Relaxed structures from a DFT study of the aqueous equilibrium [MoO2(C2HO4)2(H2O)2] ⇌ [MoO2(C2H2O4)(C2O4)(OH)]⁻ + H2O + H⁺; ligand, in any protonation state: oxalate

They can include metastable forms and fragments. Learned potentials proposed many of the starting structures.

A dissolved species (4 C, 4 H, 1 Mo and 11 O atoms, singlet), relaxed in B3LYP-D4 in a continuum of water:
20
pbc="F F F"
Mo 0.035 -1.403 -0.718
O -0.395 0.83 -1.222
C -1.492 0.999 -1.745
O -1.939 2.163 -2.087
C -2.368 -0.246 -2.011
O -1.786 -1.335 -1.608
O -3.454 -0.15 -2.539
O 1.494 -0.612 0.387
C 1.673 0.18 1.39
O 0.812 0.74 2.056
C 3.168 0.408 1.74
O 4.072 -0.114 1.133
O 3.358 1.224 2.76
O 0.958 -1.576 -2.121
O -1.281 -0.558 0.967
O -0.109 -2.96 -0.089
H -2.829 2.095 -2.493
H 2.499 1.537 3.111
H -0.748 0.026 1.558
H -1.666 -1.249 1.532

A dissolved species (4 C, 2 H, 1 Mo and 10 O atoms, singlet), relaxed in B3LYP-D4 in a continuum of water:
17
pbc="F F F"
Mo 0.051 0.864 1.356
O 0.758 -1.175 0.425
C -0.07 -2.071 0.554
O 0.123 -3.279 0.135
C -1.402 -1.72 1.252
O -1.44 -0.464 1.598
O -2.266 -2.548 1.428
O 2.256 2.292 -1.821
C 1.412 1.809 -1.101
O 1.512 1.586 0.179
C 0.032 1.374 -1.642
O -0.766 0.896 -0.841
O -0.235 1.526 -2.898
O 1.01 0.59 2.714
O -0.847 2.244 1.715
H -0.651 -3.851 0.327
H 0.52 1.928 -3.38

A dissolved species (4 C, 6 H, 1 Mo and 12 O atoms, singlet), relaxed in B3LYP-D4 in a continuum of water:
23
pbc="F F F"
Mo -1.575 -0.436 -1.427
O 0.145 0.483 0.041
C 0.926 1.399 0.207
O 2.145 1.275 0.651
C 0.517 2.862 -0.091
O -0.617 3.123 -0.424
O 1.446 3.781 0.041
O 0.212 -2.499 1.59
C 1.175 -1.993 0.84
O 2.181 -1.463 1.268
C 0.903 -2.148 -0.676
O -0.33 -2.003 -1.045
O 1.841 -2.404 -1.408
O -2.808 -1.298 -2.202
O -2.503 1.101 -0.85
O -0.607 0.203 -2.67
O -2.202 -1.122 0.677
H -1.93 1.882 -0.664
H -1.557 -1.676 1.156
H 2.305 3.41 0.325
H -2.456 -0.407 1.283
H 0.424 -2.395 2.54
H 2.364 0.325 0.84

A dissolved species (4 C, 4 H, 1 Mo and 11 O atoms, singlet), relaxed in B3LYP-D4 in a continuum of water:
20
pbc="F F F"
Mo -1.454 0.086 0.488
O 0.681 0.604 1.264
C 0.888 0.2 2.404
O 2.006 0.393 3.026
C -0.248 -0.566 3.118
O -1.3 -0.672 2.366
O -0.111 -0.988 4.247
O -0.678 0.632 -1.256
C 0.218 0.277 -2.123
O 0.943 -0.702 -2.062
C 0.299 1.263 -3.317
O -0.394 2.251 -3.393
O 1.201 0.878 -4.2
O -2.005 1.62 0.931
O -0.155 -1.779 0.142
O -2.838 -0.769 0.044
H 1.984 0.003 3.926
H 1.238 1.511 -4.943
H 0.4 -1.658 -0.667
H -0.677 -2.586 0.004

A dissolved species (4 C, 4 H, 1 Mo and 11 O atoms, singlet), relaxed in B3LYP-D4 in a continuum of water:
20
pbc="F F F"
Mo -0.14 -0.36 0.486
O -0.78 -1.518 -1.053
C 0.004 -2.373 -1.664
O -0.334 -3.115 -2.558
C 1.428 -2.304 -1.09
O 1.484 -1.41 -0.13
O 2.356 -2.978 -1.47
O -0.443 1.417 1.421
C -1.555 2.102 1.296
O -1.797 3.148 1.851
C -2.516 1.38 0.336
O -1.976 0.27 -0.106
O -3.615 1.788 0.039
O 1.629 0.236 1.594
O -0.618 -1.352 1.72
O 0.636 1.049 -1.123
H 1.66 1.185 1.822
H 2.471 -0.011 1.166
H 0.638 2.007 -0.96
H 1.467 0.84 -1.581

A dissolved species (4 C, 4 H, 1 Mo and 11 O atoms, singlet), relaxed in B3LYP-D4 in a continuum of water:
20
pbc="F F F"
Mo 0.742 1.161 -0.162
O 2.359 1.157 0.982
C 3.104 0.079 1.12
O 4.088 -0.015 1.81
C 2.543 -1.085 0.251
O 1.475 -0.694 -0.402
O 3.055 -2.178 0.2
O -3.675 -1.496 -1.956
C -2.815 -0.497 -2.029
O -2.865 0.36 -2.878
C -1.73 -0.522 -0.92
O -0.887 0.465 -1.008
O -1.731 -1.406 -0.084
O 0.04 2.606 0.731
O 1.377 1.89 -1.516
O -0.085 -0.047 1.684
H -3.463 -2.078 -1.197
H -0.271 2.643 1.656
H -0.663 -0.773 1.366
H -0.6 0.432 2.353

A dissolved species (4 C, 2 H, 1 Mo and 10 O atoms, singlet), relaxed in B3LYP-D4 in a continuum of water:
17
pbc="F F F"
Mo 0.081 1.234 0.29
O -0.905 -1.749 2.933
C -0.454 -1.112 2.013
O -0.657 0.164 1.783
C 0.473 -1.738 0.948
O 0.892 -1.009 0.058
O 0.773 -2.994 1.039
O -1.392 0.383 -0.817
C -1.317 0.345 -2.122
O -2.123 -0.14 -2.88
C -0.013 1.043 -2.606
O 0.687 1.475 -1.571
O 0.298 1.169 -3.762
O 1.81 1.421 0.897
O -0.634 2.683 0.655
H 2.134 2.239 1.325
H 0.346 -3.414 1.816

A dissolved species (4 C, 4 H, 1 Mo and 11 O atoms, singlet), relaxed in B3LYP-D4 in a continuum of water:
20
pbc="F F F"
Mo -0.069 -0.851 1.093
O -2.015 -0.772 1.493
C -2.921 -1.091 0.592
O -4.116 -1.075 0.758
C -2.239 -1.505 -0.744
O -0.937 -1.435 -0.634
O -2.859 -1.845 -1.724
O 2.133 1.91 -0.59
C 2.579 1.01 -1.452
O 3.323 1.221 -2.378
C 2.022 -0.409 -1.173
O 1.494 -0.562 0.023
O 2.104 -1.275 -2.007
O 0.312 0.226 2.548
O 0.28 -2.335 1.761
O -0.608 1.233 0.113
H 2.483 2.799 -0.805
H 0.091 1.176 2.593
H 0.178 1.783 -0.063
H -1.236 1.795 0.596

A dissolved species (4 C, 6 H, 1 Mo and 12 O atoms, singlet), relaxed in B3LYP-D4 in a continuum of water:
23
pbc="F F F"
Mo -0.73 1.015 -0.179
O -1.92 -2.672 2.235
C -2.783 -1.721 2.548
O -3.702 -1.835 3.326
C -2.516 -0.384 1.806
O -1.49 -0.422 1.009
O -3.25 0.564 2.01
O 0.557 1.664 -1.54
C 1.823 1.843 -1.754
O 2.423 2.894 -1.644
C 2.598 0.588 -2.248
O 2.089 -0.506 -2.385
O 3.865 0.81 -2.515
O -0.373 -0.883 -1.349
O -0.585 2.209 1.008
O -2.155 1.408 -0.993
O 1.264 0.196 0.724
H -2.129 -3.492 2.725
H 4.084 1.751 -2.347
H 0.515 -0.884 -1.788
H -0.457 -1.718 -0.86
H 1.352 0.296 1.686
H 1.518 -0.719 0.523

A dissolved species (4 C, 4 H, 1 Mo and 11 O atoms, singlet), relaxed in B3LYP-D4 in a continuum of water:
20
pbc="F F F"
Mo -0.955 -0.91 -1.53
O -0.983 0.302 0.665
C -0.301 0.467 1.657
O -0.408 1.474 2.482
C 0.779 -0.553 2.077
O 0.715 -1.713 1.727
O 1.715 -0.028 2.826
O -0.674 1.039 -2.026
C 0.506 1.598 -1.964
O 0.761 2.749 -2.243
C 1.574 0.583 -1.48
O 1.038 -0.586 -1.25
O 2.745 0.865 -1.343
O -2.756 -0.511 -1.294
O -0.714 -2.361 -0.425
O -0.985 -1.619 -3.036
H -1.113 2.09 2.193
H -0.264 -2.242 0.459
H -3.066 0.055 -0.562
H 2.386 -0.7 3.067

A dissolved species with 12 outer waters (4 C, 26 H, 1 Mo and 22 O atoms, singlet), relaxed in B3LYP-D4 in a continuum of water:
53
pbc="F F F"
Mo 2.705 0.904 -0.022
O 1.673 -0.825 -1.102
C 0.876 -1.478 -0.41
O 0.226 -2.475 -0.87
C 0.708 -1 1.048
O 1.429 0.066 1.28
O 0.002 -1.557 1.856
O 2.75 2.535 -3.809
C 2.43 2.133 -2.71
O 3.219 1.511 -1.879
C 1.003 2.264 -2.122
O 0.846 1.783 -0.993
O 0.045 2.792 -2.785
O 4.107 -0.016 0.197
O 2.937 2.307 0.892
H -0.451 -2.967 -0.239
H 0.267 3.197 -3.741
O 2.794 -2.947 1.065
H 2.344 -3.418 1.805
H 2.863 -3.606 0.359
O -1.516 -3.78 0.381
H -1.719 -4.577 -0.133
H -1.359 -4.076 1.322
O -0.982 2.246 1.623
H -1.248 1.507 1.016
H -1.785 2.468 2.118
O -1.18 -4.307 2.985
H -1.637 -5.065 3.379
H -1.644 -3.496 3.322
O 0.139 4.546 0.614
H -0.267 3.697 0.921
H -0.609 5.092 0.333
O 2.16 4.607 -1.281
H 1.843 5.203 -1.975
H 1.431 4.59 -0.616
O -2.322 -1.889 3.575
H -1.486 -1.43 3.387
H -2.813 -1.804 2.725
O -1.645 0.233 -0.074
H -2.027 0.633 -0.887
H -2.307 -0.415 0.251
O -3.316 -1.754 0.97
H -2.827 -2.547 0.652
H -4.236 -1.877 0.692
O 0.533 3.8 -5.011
H 0.03 3.375 -5.727
H 1.457 3.51 -5.129
O -2.534 1.493 -2.393
H -1.74 2.034 -2.564
H -3.235 2.136 -2.207
O 1.572 -4.125 3.245
H 1.903 -5.004 3.484
H 0.594 -4.227 3.181

A dissolved species with 12 outer waters (4 C, 28 H, 1 Mo and 23 O atoms, singlet), relaxed in B3LYP-D4 in a continuum of water:
56
pbc="F F F"
Mo -0.658 -1.494 -1.417
O -1.131 0.536 -0.573
C -1.815 1.282 -1.285
O -2.137 2.462 -0.915
C -2.297 0.661 -2.624
O -1.872 -0.561 -2.75
O -3.002 1.245 -3.425
O 0.053 -1.816 0.402
C 0.063 -1.384 1.615
O -0.828 -0.815 2.225
C 1.405 -1.653 2.34
O 2.344 -2.202 1.806
O 1.443 -1.218 3.582
O 0.794 -0.912 -2.07
O -2.65 -1.846 -0.423
O -0.806 -3.065 -2.031
H -2.713 3.049 -1.586
H 0.588 -0.795 3.809
H -3.004 -1.15 0.189
H -2.651 -2.699 0.102
O -3.456 3.845 -2.516
H -3.623 3.144 -3.177
H -4.328 4.093 -2.167
O -0.409 -3.976 2.686
H 0.184 -4.741 2.632
H -0.662 -3.93 3.622
O 0.142 2.021 -3.043
H 0.027 2.961 -3.243
H 0.913 1.976 -2.423
O 2.269 1.845 -1.317
H 2.691 2.712 -1.226
H 1.944 1.616 -0.399
O 3.71 1.493 2.693
H 4.168 0.705 2.315
H 3.589 1.283 3.632
O 4.335 -0.111 -1.355
H 3.627 0.568 -1.364
H 4.471 -0.317 -0.407
O -2.535 -4.12 0.935
H -1.798 -4.086 1.592
H -3.327 -4.339 1.449
O 1.46 1.124 1.125
H 2.191 1.314 1.757
H 0.694 1.666 1.415
O -0.76 2.716 1.795
H -1.271 2.75 0.967
H -1.331 2.226 2.407
O 4.716 -0.73 1.408
H 5.561 -1.137 1.656
H 4.029 -1.392 1.626
O 0.199 0.383 -5.258
H 1.103 0.39 -5.604
H 0.228 0.975 -4.469
O -3.371 -0.004 1.418
H -2.493 -0.197 1.81
H -4.014 -0.35 2.055

A dissolved species with 12 outer waters (4 C, 28 H, 1 Mo and 23 O atoms, singlet), relaxed in B3LYP-D4 in a continuum of water:
56
pbc="F F F"
Mo 0.213 -0.701 -1.442
O -0.162 1.35 -2.308
C -1.198 1.476 -2.977
O -1.553 2.596 -3.474
C -2.044 0.183 -3.156
O -1.51 -0.821 -2.534
O -3.075 0.147 -3.801
O 1.639 0.23 -0.4
C 1.876 0.373 0.871
O 1.139 0.072 1.791
C 3.251 1.008 1.155
O 3.554 2.08 0.654
O 4.026 0.365 1.979
O 1.233 -1.031 -2.763
O -1.157 0.283 -0.069
O 0.042 -2.172 -0.617
H -2.458 2.629 -4.034
H 3.69 -0.572 2.279
H -1.035 1.237 0.223
H -1.533 -0.249 0.704
O 2.468 3.398 -1.586
H 2.777 2.909 -0.793
H 3.128 4.095 -1.719
O -0.081 4.377 -1.33
H -0.557 4.059 -2.115
H 0.845 4.049 -1.448
O -0.553 -1.714 3.979
H -0.898 -2.199 4.743
H 0.044 -1.01 4.338
O -0.809 2.762 0.733
H -0.59 3.376 -0.017
H -1.608 3.13 1.14
O -2.343 -3.532 0.471
H -1.877 -4.196 1.033
H -1.648 -3.216 -0.132
O 3.403 -1.984 2.718
H 2.515 -2.353 2.472
H 3.446 -2.043 3.686
O 0.947 -3.05 2.112
H 0.392 -2.575 2.78
H 0.664 -2.688 1.253
O 1.29 0.217 4.553
H 1.384 0.319 3.582
H 0.952 1.07 4.866
O -3.647 2.685 -4.82
H -4.326 3.246 -4.409
H -3.944 1.764 -4.681
O -2.247 -1.127 1.844
H -1.667 -1.284 2.623
H -2.347 -2.014 1.42
O -0.83 -5.203 2.102
H -0.087 -4.557 2.124
H -0.472 -5.986 1.656
O 0.143 0.096 -5.284
H 0.549 0.961 -5.444
H 0.641 -0.266 -4.53

A dissolved species with 12 outer waters (4 C, 30 H, 1 Mo and 24 O atoms, singlet), relaxed in B3LYP-D4 in a continuum of water:
59
pbc="F F F"
Mo -0.644 2.659 1.422
O -2.002 -1.548 2.389
C -2.948 -0.779 2.873
O -3.969 -1.161 3.409
C -2.657 0.74 2.722
O -1.592 0.993 2.034
O -3.41 1.548 3.242
O 0.516 3.688 0.191
C 1.667 3.592 -0.413
O 2.721 4.014 0.015
C 1.581 2.937 -1.82
O 0.493 2.809 -2.372
O 2.69 2.57 -2.375
O -1.306 1.649 -0.525
O 0.025 3.038 2.935
O -1.997 3.67 1.31
O 1.001 1.174 1.147
H -2.189 -2.575 2.538
H 3.528 2.473 -1.76
H -0.792 1.959 -1.299
H -1.269 0.662 -0.522
H 0.987 0.457 1.842
H 1.127 0.689 0.282
O 4.127 -0.624 -1.53
H 4.7 -1.384 -1.35
H 3.879 -0.684 -2.491
O -1.949 -0.753 -3.082
H -1.86 -0.886 -2.117
H -2.61 -0.05 -3.176
O 4.761 1.974 -1.086
H 4.729 2.173 -0.138
H 4.642 0.991 -1.162
O -1.512 -3.75 -1.32
H -1.357 -2.836 -0.989
H -0.648 -4.187 -1.261
O 0.773 -0.781 2.95
H -0.139 -1.085 2.775
H 1.333 -1.555 2.786
O -1.126 -1.133 -0.368
H -0.145 -1.068 -0.408
H -1.363 -1.232 0.575
O -3.339 -4.855 0.372
H -3.351 -5.815 0.244
H -2.674 -4.509 -0.278
O -2.405 -4.005 2.722
H -1.567 -4.46 2.9
H -2.745 -4.388 1.863
O 3.146 -0.698 -4.059
H 3.556 -0.079 -4.681
H 2.223 -0.374 -3.945
O 0.584 0.23 -3.522
H -0.335 -0.129 -3.459
H 0.498 1.192 -3.372
O 1.427 -0.38 -0.952
H 2.388 -0.577 -1.009
H 1.158 -0.143 -1.872
O -2.258 3.77 4.692
H -1.37 3.753 4.296
H -2.732 3.081 4.187

A dissolved species with 12 outer waters (4 C, 30 H, 1 Mo and 24 O atoms, singlet), relaxed in B3LYP-D4 in a continuum of water:
59
pbc="F F F"
Mo -0.546 2.065 -0.816
O -2.17 -1.397 1.758
C -3.055 -0.432 1.762
O -4.166 -0.492 2.248
C -2.576 0.867 1.059
O -1.434 0.759 0.459
O -3.28 1.865 1.1
O 0.734 2.702 -2.206
C 2.023 2.781 -2.377
O 2.615 3.802 -2.671
C 2.793 1.442 -2.306
O 2.342 0.464 -2.898
O 3.928 1.427 -1.687
O -0.292 0.119 -1.949
O -0.387 3.364 0.269
O -1.97 2.395 -1.674
O 1.248 1.196 0.096
H -2.574 -2.301 2.08
H 4.133 2.268 -1.096
H 0.57 0.073 -2.412
H -0.375 -0.723 -1.413
H 1.457 1.486 1.036
H 1.54 0.242 0.032
O -3.19 -3.658 2.262
H -3.426 -3.84 1.307
H -2.526 -4.324 2.5
O 1.925 1.856 2.55
H 2.654 1.191 2.581
H 2.329 2.721 2.353
O -3.747 -3.865 -0.355
H -3.777 -2.92 -0.631
H -2.914 -4.197 -0.755
O 3.502 -1.934 -2.085
H 3.123 -2.682 -2.571
H 3.147 -1.132 -2.529
O 2.251 4.29 1.119
H 2.235 5.243 1.292
H 1.358 4.067 0.79
O 2.075 -1.328 0.188
H 2.612 -1.607 -0.593
H 1.19 -1.744 0.055
O 3.617 -0.29 2.261
H 3.685 -0.904 3.008
H 3.063 -0.756 1.593
O -1.228 -4.527 -1.421
H -0.749 -5.286 -1.051
H -1.171 -4.637 -2.384
O -3.653 -1.176 -1.127
H -2.714 -0.993 -1.29
H -4.093 -0.96 -1.963
O -0.482 -2.053 -0.431
H -0.746 -2.933 -0.787
H -1.096 -1.844 0.301
O 4.453 3.365 -0.166
H 3.633 3.709 0.277
H 5.009 3.024 0.552
O -5.801 2.414 2.234
H -6.172 1.619 2.644
H -4.935 2.122 1.881

A dissolved species (4 C, 1 H, 1 Mo and 10 O atoms, charge -1, singlet), relaxed in B3LYP-D4 in a continuum of water:
16
pbc="F F F"
Mo 1.138 0.438 0.887
O 0.11 -3.374 -0.486
C 0.36 -2.338 0.11
O 0.777 -1.23 -0.402
C 0.204 -2.234 1.654
O 0.505 -1.036 2.101
O -0.152 -3.16 2.351
O -1.216 0.608 0.208
C -1.321 1.231 -0.837
O -2.462 1.463 -1.418
C -0.041 1.777 -1.511
O 1.034 1.47 -0.854
O -0.103 2.419 -2.54
O 0.681 1.653 1.985
O 2.82 0.336 0.994
H -2.333 1.977 -2.243

A dissolved species (4 C, 3 H, 1 Mo and 11 O atoms, charge -1, singlet), relaxed in B3LYP-D4 in a continuum of water:
19
pbc="F F F"
Mo 0.751 1.49 1.185
O 1.923 -0.095 1.728
C 2.667 -0.737 0.87
O 3.403 -1.668 1.142
C 2.517 -0.176 -0.573
O 1.693 0.815 -0.622
O 3.138 -0.656 -1.51
O -1.853 -2.899 -0.254
C -2.276 -1.85 -0.678
O -3.334 -1.693 -1.45
C -1.576 -0.516 -0.339
O -0.587 -0.532 0.378
O -2.115 0.543 -0.863
O -0.311 1.28 2.501
O 1.792 2.753 1.613
O -0.471 2.35 -0.062
H -0.062 2.794 -0.826
H -3.746 -2.56 -1.64
H -1.554 1.357 -0.599

A dissolved species (4 C, 3 H, 1 Mo and 11 O atoms, charge -1, singlet), relaxed in B3LYP-D4 in a continuum of water:
19
pbc="F F F"
Mo 0.219 -1.558 0.67
O 1.862 -0.502 0.294
C 2.332 0.704 0.197
O 3.451 1.033 0.546
C 1.43 1.745 -0.502
O 0.872 1.525 -1.56
O 1.417 2.894 0.137
O -0.72 0.363 0.727
C -2.005 0.432 0.667
O -2.685 1.447 0.667
C -2.658 -0.98 0.605
O -1.77 -1.94 0.596
O -3.862 -1.148 0.572
O 0.644 -3.066 0.003
O -0.206 -1.007 -1.599
O 0.429 -1.735 2.341
H 0.868 3.547 -0.342
H 0.208 -1.628 -2.218
H 0.174 -0.124 -1.804

A dissolved species (4 C, 1 H, 1 Mo and 10 O atoms, charge -1, singlet), relaxed in B3LYP-D4 in a continuum of water:
16
pbc="F F F"
Mo -0.986 -0.73 -0.854
O 0.111 -2.352 -0.4
C 1.423 -2.356 -0.472
O 2.122 -3.319 -0.239
C 1.99 -0.972 -0.898
O 1.049 -0.115 -1.104
O 3.191 -0.786 -1.014
O -0.289 0.099 1.341
C -0.493 1.299 1.44
O -0.235 1.981 2.517
C -1.088 2.053 0.228
O -1.305 1.271 -0.784
O -1.306 3.247 0.283
O -2.326 -1.28 0.036
O -1.389 -0.967 -2.476
H -0.47 2.925 2.396

A dissolved species (4 C, 3 H, 1 Mo and 11 O atoms, charge -1, singlet), relaxed in B3LYP-D4 in a continuum of water:
19
pbc="F F F"
Mo 0.489 1.453 1.194
O 0.598 1.74 -0.839
C 1.496 1.146 -1.572
O 1.621 1.275 -2.776
C 2.424 0.229 -0.726
O 2.104 0.244 0.526
O 3.336 -0.405 -1.234
O -3.326 -2.324 -1.141
C -2.174 -2.12 -0.842
O -1.197 -2.972 -1.083
C -1.707 -0.826 -0.136
O -0.526 -0.694 0.157
O -2.653 0.032 0.083
O -1.188 1.875 1.218
O 1.336 2.832 1.681
O 0.551 0.312 2.703
H -0.343 -2.615 -0.762
H -2.253 0.84 0.541
H 1.412 -0.022 3.009

A dissolved species (4 C, 1 H, 1 Mo and 10 O atoms, charge -1, singlet), relaxed in B3LYP-D4 in a continuum of water:
16
pbc="F F F"
Mo 0.821 0.04 -1.281
O -0.798 1.076 -1.877
C -2.022 0.66 -1.651
O -3.025 1.242 -2.009
C -2.049 -0.681 -0.864
O -0.86 -1.107 -0.607
O -3.104 -1.22 -0.563
O 0.278 0.912 0.928
C 0.847 0.283 1.809
O 0.757 0.502 3.087
C 1.77 -0.889 1.404
O 1.794 -1.054 0.112
O 2.381 -1.547 2.216
O 1.226 -0.886 -2.634
O 1.824 1.412 -1.35
H 0.16 1.255 3.279

A dissolved species (4 C, 1 H, 1 Mo and 10 O atoms, charge -1, singlet), relaxed in B3LYP-D4 in a continuum of water:
16
pbc="F F F"
Mo -0.469 -1.337 -0.561
O -0.74 1.079 -0.273
C -0.077 1.699 -1.093
O -0.005 2.992 -1.2
C 0.768 0.906 -2.115
O 0.658 -0.38 -1.936
O 1.436 1.449 -2.968
O 1.111 -0.726 0.75
C 0.897 -0.71 2.022
O 1.688 -0.391 2.896
C -0.546 -1.175 2.368
O -1.243 -1.462 1.293
O -0.964 -1.26 3.503
O -2.006 -1.21 -1.28
O 0.053 -2.911 -0.877
H -0.561 3.438 -0.529

A dissolved species with 12 outer waters (4 C, 25 H, 1 Mo and 22 O atoms, charge -1, singlet), relaxed in B3LYP-D4 in a continuum of water:
52
pbc="F F F"
Mo 1.345 -1.075 0.813
O -1.699 -3.842 -0.023
C -0.83 -3.094 0.419
O -0.081 -2.305 -0.255
C -0.533 -3.031 1.941
O 0.388 -2.152 2.232
O -1.103 -3.732 2.757
O -0.635 0.189 0.774
C -0.731 0.949 -0.199
O -1.727 1.733 -0.365
C 0.403 0.854 -1.244
O 1.331 0.013 -0.884
O 0.38 1.472 -2.288
O 1.891 0.06 1.953
O 2.698 -2.017 0.436
H -1.722 2.388 -1.181
O 1.583 3.93 -3.26
H 1.194 4.412 -2.495
H 1.57 3.002 -2.966
O -0.878 -6.465 1.869
H -1.504 -6.698 1.167
H -1.184 -5.594 2.19
O 1.195 2.857 0.495
H 0.829 3.645 0.044
H 0.886 2.917 1.425
O 0.177 4.955 -1.075
H 0.042 5.878 -0.816
H -0.698 4.62 -1.371
O 2.708 2.192 4.543
H 2.763 2.759 5.326
H 1.873 2.466 4.095
O -1.955 3.516 -2.114
H -2.887 3.783 -2.157
H -1.621 3.476 -3.056
O 1.494 -4.793 -1.908
H 0.57 -4.693 -2.245
H 1.861 -5.538 -2.406
O 0.387 2.902 3.186
H -0.007 3.735 3.483
H -0.317 2.215 3.306
O -0.836 3.512 -4.541
H -1.104 4.263 -5.092
H 0.072 3.734 -4.218
O 1.527 -5.273 0.855
H 0.699 -5.728 1.109
H 1.463 -5.128 -0.114
O -1.136 -4.402 -2.681
H -1.464 -4.198 -1.775
H -1.588 -5.222 -2.933
O -1.424 0.865 3.367
H -1.312 0.55 2.447
H -2.352 1.137 3.428

A dissolved species with 12 outer waters (4 C, 27 H, 1 Mo and 23 O atoms, charge -1, singlet), relaxed in B3LYP-D4 in a continuum of water:
55
pbc="F F F"
Mo 0.964 2.381 0.853
O 1.831 0.917 2.031
C 2.73 0.111 1.567
O 3.219 -0.822 2.19
C 3.129 0.451 0.105
O 2.441 1.423 -0.36
O 4.004 -0.156 -0.508
O -1.363 -2.212 -0.143
C -1.539 -1.332 -0.967
O -2.318 -1.384 -2.004
C -0.804 0.017 -0.812
O -0.059 0.195 0.141
O -1.065 0.9 -1.733
O -0.475 2.416 1.777
O 1.883 3.704 1.368
O 0.308 2.921 -0.86
H 0.996 3.12 -1.586
H -2.906 -2.25 -2.006
H -0.566 1.76 -1.51
O -1.088 -1.914 2.681
H -0.186 -1.923 3.078
H -0.971 -2.03 1.719
O -4.308 0.018 0.791
H -3.59 0.216 1.443
H -4.143 0.606 0.024
O 5.904 -2.231 -0.644
H 5.279 -1.479 -0.588
H 6.783 -1.83 -0.565
O -3.843 -3.391 -1.884
H -4.294 -3.165 -1.021
H -4.533 -3.346 -2.564
O -3.802 1.782 -1.357
H -3.058 1.366 -1.828
H -4.505 1.873 -2.018
O 2.076 3.379 -2.721
H 1.672 3.531 -3.589
H 2.697 2.618 -2.849
O 4.877 -3.138 1.817
H 4.308 -2.357 1.949
H 5.331 -2.938 0.97
O -4.797 -2.621 0.485
H -4.622 -1.645 0.576
H -5.744 -2.73 0.66
O -2.306 4.156 -0.721
H -1.394 3.81 -0.766
H -2.867 3.38 -0.923
O -2.372 0.498 2.67
H -1.862 -0.349 2.718
H -1.729 1.163 2.355
O 1.354 -1.915 3.999
H 1.649 -2.817 4.198
H 2.066 -1.535 3.442
O 3.924 1.324 -3.056
H 3.704 0.708 -3.772
H 3.979 0.765 -2.253

A dissolved species with 12 outer waters (4 C, 27 H, 1 Mo and 23 O atoms, charge -1, singlet), relaxed in B3LYP-D4 in a continuum of water:
55
pbc="F F F"
Mo 1.536 0.557 1.811
O 2.744 -1.079 1.42
C 3.185 -1.327 0.227
O 3.896 -2.273 -0.083
C 2.715 -0.268 -0.805
O 2 0.646 -0.255
O 3.016 -0.329 -1.992
O -1.275 -2.912 -0.937
C -1.87 -1.919 -0.564
O -3.095 -1.587 -0.86
C -1.144 -0.881 0.314
O 0.021 -1.07 0.638
O -1.835 0.184 0.619
O 0.909 -0.213 3.217
O 2.725 1.638 2.359
O 0.099 1.696 1.339
H 0.217 2.302 0.517
H -3.485 -2.201 -1.594
H -1.196 0.867 1.028
O 1.159 1.698 -3.039
H 0.974 2.237 -2.237
H 1.867 1.083 -2.764
O 2.773 4.061 0.518
H 2.839 3.326 1.155
H 2.783 4.862 1.065
O -1.052 0.039 -2.803
H -1.735 0.645 -2.449
H -0.264 0.611 -2.962
O 0.474 3.19 -0.723
H -0.307 3.777 -0.875
H 1.226 3.725 -0.378
O -2.02 -1.905 -4.412
H -2.301 -1.512 -5.252
H -1.649 -1.152 -3.879
O -2.911 1.772 -1.541
H -2.8 1.252 -0.723
H -3.843 1.664 -1.788
O 4.649 -4.006 2.02
H 4.391 -3.408 1.286
H 5.286 -4.619 1.622
O -3.932 -2.966 -2.838
H -3.294 -2.597 -3.51
H -4.813 -2.686 -3.131
O 2.299 0.323 5.652
H 1.81 0.126 4.829
H 2.956 0.984 5.386
O -1.923 4.35 -1.261
H -2.355 4.791 -0.514
H -2.365 3.471 -1.333
O -0.073 -2.833 3.376
H -0.074 -3.091 4.31
H 0.298 -1.925 3.365
O -2.57 -2.621 2.208
H -2.967 -1.81 2.557
H -1.697 -2.687 2.663
